Relaxed structures from a DFT study of these cases:
- the reaction La(acac)* + Hacac(g) → La(acac)2* + H* (on O) at a top La atom (originally bonded to 6 O) on bare hexagonal La2O3(0001)
- a top La atom (originally bonded to 6 O) carrying 1 acac (the surface has 1 H on its O atoms) on bare hexagonal La2O3(0001)
- a top La atom (originally bonded to 6 O) carrying 2 acac (the surface has 2 H on its O atoms) on bare hexagonal La2O3(0001)

They can include metastable forms and reference structures, such as a clean host or a free molecule. Learned potentials proposed many of the starting structures, and made any amorphous part.

A slab (C10H16La36O58), relaxed in r2SCAN+rVV10 with the first 45 atoms held:
120
Lattice="11.7859 0 0 -5.893 10.2069 0 0 0 30" pbc="T T F"
O 1.963 1.134 6
O 5.891 1.134 6
O 9.82 1.134 6
O -0.001 4.536 6
O 3.927 4.536 6
O 7.856 4.536 6
O -1.966 7.938 6
O 1.963 7.938 6
O 5.891 7.938 6
La -0.001 2.267 6.603
La 3.928 2.267 6.603
La 7.856 2.267 6.603
La -1.965 5.67 6.603
La 1.963 5.67 6.603
La 5.892 5.67 6.603
La -3.93 9.072 6.603
La -0.001 9.072 6.603
La 3.928 9.072 6.603
O 3.926 0 8.106
O 7.855 0 8.106
O 11.784 0 8.106
O 1.962 3.402 8.106
O 5.891 3.402 8.106
O 9.819 3.402 8.106
O -0.002 6.805 8.106
O 3.926 6.805 8.106
O 7.855 6.805 8.106
La 1.96 1.131 9.585
La 5.888 1.131 9.585
La 9.817 1.131 9.585
La -0.005 4.533 9.585
La 3.924 4.533 9.585
La 7.853 4.533 9.585
La -1.969 7.936 9.585
La 1.96 7.936 9.585
La 5.888 7.936 9.585
O -0.004 2.265 10.241
O 3.924 2.265 10.241
O 7.853 2.265 10.241
O -1.968 5.668 10.241
O 1.96 5.668 10.241
O 5.889 5.668 10.241
O -3.933 9.07 10.241
O -0.004 9.07 10.241
O 3.924 9.07 10.241
O 1.946 1.161 11.939
O 5.882 1.112 11.997
O 9.857 1.111 12.04
O -0.057 4.453 12.002
O 3.93 4.54 12.032
O -1.875 7.963 12.022
O 1.947 7.963 12.144
O 7.819 4.588 12.153
O 5.837 7.911 12.283
La 0.031 2.221 12.676
La 3.908 2.25 12.696
La 7.849 2.252 12.655
La 1.89 5.606 12.718
La 5.831 5.629 12.733
La -1.934 5.708 12.695
La -3.853 9.125 12.691
La 0.014 9.129 12.766
La 3.865 9.122 12.792
O 7.887 0.373 14.113
O 0.353 0.059 14.2
O 3.706 0.281 14.191
O -3.539 7.079 14.248
O 5.757 3.078 14.299
O 2.005 3.325 14.339
O 9.768 3.357 14.312
O -0.035 6.337 14.314
O 3.328 6.376 14.421
O 5.978 5.751 15.26
O 0.011 9.009 15.326
O 3.998 8.997 15.418
La 6.11 8.035 15.549
La 7.889 4.442 15.624
La 1.928 1.099 15.729
La 5.997 1.113 15.65
La 9.706 1.111 15.735
La -0.159 4.387 15.757
La 4.008 4.596 15.767
La -1.945 7.788 15.804
La 1.983 7.786 15.827
O -0.101 2.137 16.408
O 7.846 2.312 16.435
O -2.079 5.523 16.493
O -3.861 9.053 16.517
O 3.958 2.153 16.813
O 1.838 5.352 16.838
O 4.096 6.745 17.441
O 2.145 9.775 17.477
H 4.205 2.376 17.717
O 0.207 7.619 17.744
O 5.678 4.324 17.754
H 1.874 5.567 17.775
H 4.448 9.231 18.097
C 4.94 7.163 18.294
H 8.173 3.956 18.528
C 6.353 5.098 18.49
C -0.232 8.39 18.641
C 1.604 10.106 18.583
H 8.24 1.862 18.662
C 6.083 6.463 18.712
H -2.373 8.583 18.686
C 4.7 8.524 18.891
H -1.765 6.978 19.13
C 0.43 9.545 19.11
C 7.531 4.505 19.221
C -1.581 8.048 19.234
C 8.174 1.005 19.336
H 6.745 6.984 19.39
H 3.814 8.469 19.531
H 5.546 8.885 19.472
H 9.195 0.695 19.577
H 8.123 5.255 19.741
H 7.16 3.772 19.941
H 0.02 10.017 19.993
H 7.659 1.28 20.255
H -1.663 8.354 20.277

A slab (C10H16La36O58), relaxed in r2SCAN+rVV10 with the first 45 atoms held:
120
Lattice="11.7859 0 0 -5.893 10.2069 0 0 0 30" pbc="T T F"
O 1.963 1.134 6
O 5.891 1.134 6
O 9.82 1.134 6
O -0.001 4.536 6
O 3.927 4.536 6
O 7.856 4.536 6
O -1.966 7.938 6
O 1.963 7.938 6
O 5.891 7.938 6
La -0.001 2.267 6.603
La 3.928 2.267 6.603
La 7.856 2.267 6.603
La -1.965 5.67 6.603
La 1.963 5.67 6.603
La 5.892 5.67 6.603
La -3.93 9.072 6.603
La -0.001 9.072 6.603
La 3.928 9.072 6.603
O 3.926 0 8.106
O 7.855 0 8.106
O 11.784 0 8.106
O 1.962 3.402 8.106
O 5.891 3.402 8.106
O 9.819 3.402 8.106
O -0.002 6.805 8.106
O 3.926 6.805 8.106
O 7.855 6.805 8.106
La 1.96 1.131 9.585
La 5.888 1.131 9.585
La 9.817 1.131 9.585
La -0.005 4.533 9.585
La 3.924 4.533 9.585
La 7.853 4.533 9.585
La -1.969 7.936 9.585
La 1.96 7.936 9.585
La 5.888 7.936 9.585
O -0.004 2.265 10.241
O 3.924 2.265 10.241
O 7.853 2.265 10.241
O -1.968 5.668 10.241
O 1.96 5.668 10.241
O 5.889 5.668 10.241
O -3.933 9.07 10.241
O -0.004 9.07 10.241
O 3.924 9.07 10.241
O 1.946 1.162 11.939
O 5.881 1.11 11.996
O 9.857 1.113 12.04
O -0.054 4.453 12.002
O 3.93 4.54 12.033
O -1.876 7.963 12.023
O 1.945 7.966 12.142
O 7.818 4.586 12.151
O 5.836 7.907 12.286
La 0.03 2.22 12.675
La 3.91 2.248 12.694
La 7.846 2.251 12.655
La 1.89 5.612 12.714
La 5.833 5.625 12.734
La -1.934 5.707 12.693
La -3.853 9.126 12.691
La 0.012 9.129 12.77
La 3.867 9.121 12.792
O 7.891 0.377 14.116
O 0.35 0.063 14.193
O 3.703 0.268 14.184
O -3.543 7.069 14.249
O 5.757 3.072 14.294
O 2.015 3.335 14.346
O 9.765 3.365 14.312
O -0.038 6.344 14.312
O 3.328 6.384 14.419
O 5.976 5.734 15.269
O 0.018 9.017 15.333
O 4.003 8.997 15.408
La 6.107 8.022 15.543
La 7.901 4.446 15.625
La 1.924 1.093 15.727
La 6 1.121 15.659
La 9.71 1.111 15.728
La -0.153 4.392 15.752
La 3.991 4.588 15.753
La -1.941 7.791 15.799
La 1.99 7.796 15.833
O -0.1 2.14 16.402
O 7.85 2.313 16.441
O -2.067 5.532 16.494
O -3.868 9.048 16.511
O 3.945 2.137 16.805
O 1.831 5.369 16.84
O 4.101 6.757 17.44
O 2.203 9.787 17.49
H 4.214 2.391 17.696
O 5.577 4.288 17.77
H 1.881 5.573 17.779
O 0.215 7.673 17.761
H 4.497 9.233 18.118
C 4.967 7.151 18.28
H 7.929 3.65 18.485
C 6.316 5.048 18.457
C -0.23 8.477 18.625
H -2.371 8.69 18.626
C 1.651 10.145 18.58
H 8.656 1.744 18.721
C 6.103 6.424 18.669
C 4.767 8.513 18.893
C 7.506 4.418 19.135
H -1.784 7.099 19.14
C 0.439 9.637 19.076
C -1.592 8.171 19.206
H 6.805 6.929 19.321
C 8.272 0.974 19.389
H 8.267 5.146 19.411
H 5.637 8.856 19.45
H 3.905 8.459 19.564
H 9.124 0.493 19.879
H 0.021 10.134 19.941
H 7.16 3.908 20.039
H 7.647 1.426 20.157
H -1.689 8.514 20.236

A slab (C10H16La36O58), relaxed in r2SCAN+rVV10 with the first 45 atoms held:
120
Lattice="11.7859 0 0 -5.893 10.2069 0 0 0 30" pbc="T T F"
O 1.963 1.134 6
O 5.891 1.134 6
O 9.82 1.134 6
O -0.001 4.536 6
O 3.927 4.536 6
O 7.856 4.536 6
O -1.966 7.938 6
O 1.963 7.938 6
O 5.891 7.938 6
La -0.001 2.267 6.603
La 3.928 2.267 6.603
La 7.856 2.267 6.603
La -1.965 5.67 6.603
La 1.963 5.67 6.603
La 5.892 5.67 6.603
La -3.93 9.072 6.603
La -0.001 9.072 6.603
La 3.928 9.072 6.603
O 3.926 0 8.106
O 7.855 0 8.106
O 11.784 0 8.106
O 1.962 3.402 8.106
O 5.891 3.402 8.106
O 9.819 3.402 8.106
O -0.002 6.805 8.106
O 3.926 6.805 8.106
O 7.855 6.805 8.106
La 1.96 1.131 9.585
La 5.888 1.131 9.585
La 9.817 1.131 9.585
La -0.005 4.533 9.585
La 3.924 4.533 9.585
La 7.853 4.533 9.585
La -1.969 7.936 9.585
La 1.96 7.936 9.585
La 5.888 7.936 9.585
O -0.004 2.265 10.241
O 3.924 2.265 10.241
O 7.853 2.265 10.241
O -1.968 5.668 10.241
O 1.96 5.668 10.241
O 5.889 5.668 10.241
O -3.933 9.07 10.241
O -0.004 9.07 10.241
O 3.924 9.07 10.241
O 1.946 1.161 11.939
O 5.881 1.111 11.997
O 9.857 1.112 12.039
O -0.056 4.452 12.002
O 3.93 4.54 12.031
O -1.874 7.962 12.022
O 1.946 7.963 12.145
O 7.818 4.588 12.152
O 5.836 7.91 12.282
La 0.03 2.22 12.676
La 3.908 2.249 12.695
La 7.848 2.252 12.655
La 1.891 5.607 12.716
La 5.831 5.63 12.733
La -1.934 5.707 12.696
La -3.853 9.125 12.691
La 0.013 9.129 12.767
La 3.866 9.122 12.793
O 7.887 0.375 14.113
O 0.351 0.059 14.198
O 3.705 0.278 14.189
O -3.539 7.079 14.247
O 5.757 3.076 14.3
O 2.012 3.325 14.343
O 9.766 3.359 14.311
O -0.033 6.336 14.316
O 3.33 6.377 14.419
O 5.977 5.748 15.259
O 0.01 9.008 15.326
O 3.997 8.998 15.416
La 6.106 8.033 15.548
La 7.889 4.442 15.626
La 1.926 1.098 15.728
La 5.997 1.113 15.652
La 9.705 1.111 15.735
La -0.159 4.388 15.758
La 4.005 4.592 15.763
La -1.946 7.788 15.805
La 1.982 7.785 15.825
O -0.102 2.136 16.406
O 7.846 2.311 16.438
O -2.079 5.524 16.493
O -3.864 9.051 16.516
O 3.956 2.148 16.812
O 1.838 5.349 16.838
O 4.096 6.749 17.437
O 2.143 9.773 17.479
H 4.203 2.372 17.717
O 0.209 7.613 17.74
O 5.665 4.32 17.756
H 1.875 5.567 17.775
H 4.451 9.233 18.098
C 4.938 7.162 18.293
H 8.143 3.922 18.535
C 6.343 5.093 18.492
C -0.233 8.381 18.638
C 1.6 10.101 18.584
H 8.23 1.858 18.666
C 6.077 6.458 18.714
H -2.373 8.582 18.692
C 4.702 8.524 18.89
H -1.769 6.968 19.109
C 0.425 9.538 19.108
C 7.519 4.495 19.224
C -1.582 8.035 19.229
C 8.166 1.001 19.34
H 6.74 6.977 19.393
H 3.817 8.471 19.532
H 5.549 8.883 19.471
H 9.187 0.695 19.583
H 8.126 5.246 19.725
H 7.142 3.782 19.962
H 0.012 10.009 19.991
H 7.648 1.274 20.258
H -1.658 8.325 20.277

A slab (C10H16La36O58), relaxed in r2SCAN+rVV10 with the first 45 atoms held:
120
Lattice="11.7859 0 0 -5.893 10.2069 0 0 0 30" pbc="T T F"
O 1.963 1.134 6
O 5.891 1.134 6
O 9.82 1.134 6
O -0.001 4.536 6
O 3.927 4.536 6
O 7.856 4.536 6
O -1.966 7.938 6
O 1.963 7.938 6
O 5.891 7.938 6
La -0.001 2.267 6.603
La 3.928 2.267 6.603
La 7.856 2.267 6.603
La -1.965 5.67 6.603
La 1.963 5.67 6.603
La 5.892 5.67 6.603
La -3.93 9.072 6.603
La -0.001 9.072 6.603
La 3.928 9.072 6.603
O 3.926 0 8.106
O 7.855 0 8.106
O 11.784 0 8.106
O 1.962 3.402 8.106
O 5.891 3.402 8.106
O 9.819 3.402 8.106
O -0.002 6.805 8.106
O 3.926 6.805 8.106
O 7.855 6.805 8.106
La 1.96 1.131 9.585
La 5.888 1.131 9.585
La 9.817 1.131 9.585
La -0.005 4.533 9.585
La 3.924 4.533 9.585
La 7.853 4.533 9.585
La -1.969 7.936 9.585
La 1.96 7.936 9.585
La 5.888 7.936 9.585
O -0.004 2.265 10.241
O 3.924 2.265 10.241
O 7.853 2.265 10.241
O -1.968 5.668 10.241
O 1.96 5.668 10.241
O 5.889 5.668 10.241
O -3.933 9.07 10.241
O -0.004 9.07 10.241
O 3.924 9.07 10.241
O 1.948 1.118 11.937
O 5.887 1.063 12.042
O 9.834 1.202 12.007
O 0.029 4.513 12.032
O -1.925 7.961 11.986
O 7.812 4.515 12.139
O 1.903 7.928 12.134
O 5.889 7.937 12.066
O 3.924 4.585 12.304
La 3.896 2.197 12.731
La 7.817 2.212 12.673
La 0.054 2.258 12.672
La -1.969 5.696 12.663
La -3.889 9.076 12.66
La 3.903 9.139 12.691
La 1.89 5.679 12.803
La 5.927 5.725 12.757
La -0.048 9.051 12.801
O 3.657 0.084 14.127
O -3.663 7.019 14.144
O 1.878 2.956 14.244
O -0.305 6.508 14.174
O 8.169 0.258 14.299
O 5.943 2.987 14.332
O 11.766 0.023 14.376
O -1.841 3.375 14.409
O 3.917 7.611 14.459
O 5.915 5.698 15.233
O 2.086 5.567 15.359
O 0.037 9.032 15.379
La 2.084 1.058 15.73
La 9.824 1.227 15.654
La 7.884 4.437 15.692
La -0.057 4.686 15.71
La -2.012 7.853 15.688
La 5.935 8.015 15.654
La 6.047 1.138 15.823
La 4.072 4.375 15.783
La 2.068 7.892 15.887
O 3.995 2.141 16.498
O 8.001 2.277 16.504
O -2.103 5.618 16.469
O -3.894 9.016 16.457
O 0.075 2.361 16.853
O 4.098 9.248 16.899
O 0.519 6.619 17.546
O 5.944 4.364 17.593
O 3.782 6.263 17.567
H 0.021 2.317 17.813
H 3.945 9.303 17.847
O 1.259 9.453 17.843
H 4.916 0.93 18.576
H -1.399 5.226 18.644
C -0.144 6.919 18.592
C 0.295 9.401 18.656
C 6.112 4.844 18.75
C 4.106 6.343 18.794
H 8.185 5.151 19.064
H 2.803 8.028 19.14
C -0.361 8.219 19.07
C 5.702 0.508 19.222
H 6.525 1.224 19.25
H 7.69 3.468 19.186
C -0.744 5.76 19.339
C 7.401 4.487 19.445
C 5.212 5.715 19.39
H 0.064 5.085 19.635
C 3.214 7.175 19.681
H -1.055 8.318 19.895
H 2.356 6.56 19.971
H 5.262 0.397 20.213
H -1.302 6.059 20.225
H 5.417 5.962 20.423
H 7.349 4.617 20.526
H 3.714 7.504 20.591

A slab (C10H16La36O58), relaxed in r2SCAN+rVV10 with the first 45 atoms held:
120
Lattice="11.7859 0 0 -5.893 10.2069 0 0 0 30" pbc="T T F"
O 1.963 1.134 6
O 5.891 1.134 6
O 9.82 1.134 6
O -0.001 4.536 6
O 3.927 4.536 6
O 7.856 4.536 6
O -1.966 7.938 6
O 1.963 7.938 6
O 5.891 7.938 6
La -0.001 2.267 6.603
La 3.928 2.267 6.603
La 7.856 2.267 6.603
La -1.965 5.67 6.603
La 1.963 5.67 6.603
La 5.892 5.67 6.603
La -3.93 9.072 6.603
La -0.001 9.072 6.603
La 3.928 9.072 6.603
O 3.926 0 8.106
O 7.855 0 8.106
O 11.784 0 8.106
O 1.962 3.402 8.106
O 5.891 3.402 8.106
O 9.819 3.402 8.106
O -0.002 6.805 8.106
O 3.926 6.805 8.106
O 7.855 6.805 8.106
La 1.96 1.131 9.585
La 5.888 1.131 9.585
La 9.817 1.131 9.585
La -0.005 4.533 9.585
La 3.924 4.533 9.585
La 7.853 4.533 9.585
La -1.969 7.936 9.585
La 1.96 7.936 9.585
La 5.888 7.936 9.585
O -0.004 2.265 10.241
O 3.924 2.265 10.241
O 7.853 2.265 10.241
O -1.968 5.668 10.241
O 1.96 5.668 10.241
O 5.889 5.668 10.241
O -3.933 9.07 10.241
O -0.004 9.07 10.241
O 3.924 9.07 10.241
O 1.936 1.136 11.938
O 5.903 1.051 12.044
O 9.869 1.206 12.006
O 0.022 4.511 12.048
O -1.936 7.948 11.994
O 7.798 4.539 12.135
O 1.907 7.912 12.145
O 5.876 7.927 12.066
O 3.917 4.587 12.241
La 3.912 2.199 12.722
La 7.842 2.216 12.699
La 0.059 2.267 12.668
La -1.967 5.678 12.667
La 5.893 5.709 12.714
La -3.9 9.097 12.67
La 3.893 9.15 12.694
La 1.894 5.659 12.824
La -0.042 9.042 12.787
O 3.599 0.061 14.186
O 2.036 3.022 14.17
O -0.37 6.54 14.188
O 8.203 0.269 14.272
O 5.92 2.974 14.323
O -1.982 3.437 14.34
O -3.703 7.188 14.297
O -5.817 10.11 14.364
O 3.92 7.588 14.462
O 5.892 5.681 15.178
O 2.05 5.588 15.37
O 0.067 9.052 15.357
La 5.899 7.971 15.574
La 2.007 1.213 15.716
La 9.873 1.282 15.726
La 7.872 4.439 15.694
La -1.912 7.826 15.673
La 6.036 1.159 15.824
La 4.043 4.388 15.772
La -0.089 4.617 15.772
La 2.07 7.903 15.902
O 0.048 2.378 16.401
O 3.968 2.178 16.52
O 7.977 2.296 16.521
O -2.124 5.629 16.491
O -3.882 9.031 16.868
O 4.123 9.235 16.887
O 0.454 6.682 17.536
O 5.931 4.423 17.584
O 3.767 6.296 17.557
H -3.872 9.049 17.83
H 4.021 9.281 17.843
O 1.226 9.49 17.84
H 4.937 1.012 18.597
C -0.184 6.973 18.599
C 6.09 4.882 18.75
H -1.463 5.3 18.679
C 0.273 9.451 18.665
C 4.083 6.378 18.787
H 8.152 5.196 19.135
H 2.783 8.066 19.131
C -0.392 8.274 19.084
C 5.708 0.564 19.242
H 7.674 3.503 19.154
H 6.548 1.258 19.278
C -0.768 5.812 19.352
C 5.185 5.751 19.389
C 7.365 4.505 19.458
H 0.037 5.111 19.592
C 3.179 7.203 19.668
H 2.314 6.589 19.936
H -1.061 8.373 19.93
H 5.264 0.455 20.231
H -1.276 6.104 20.269
H 5.375 5.984 20.428
H 7.282 4.576 20.542
H 3.665 7.521 20.59
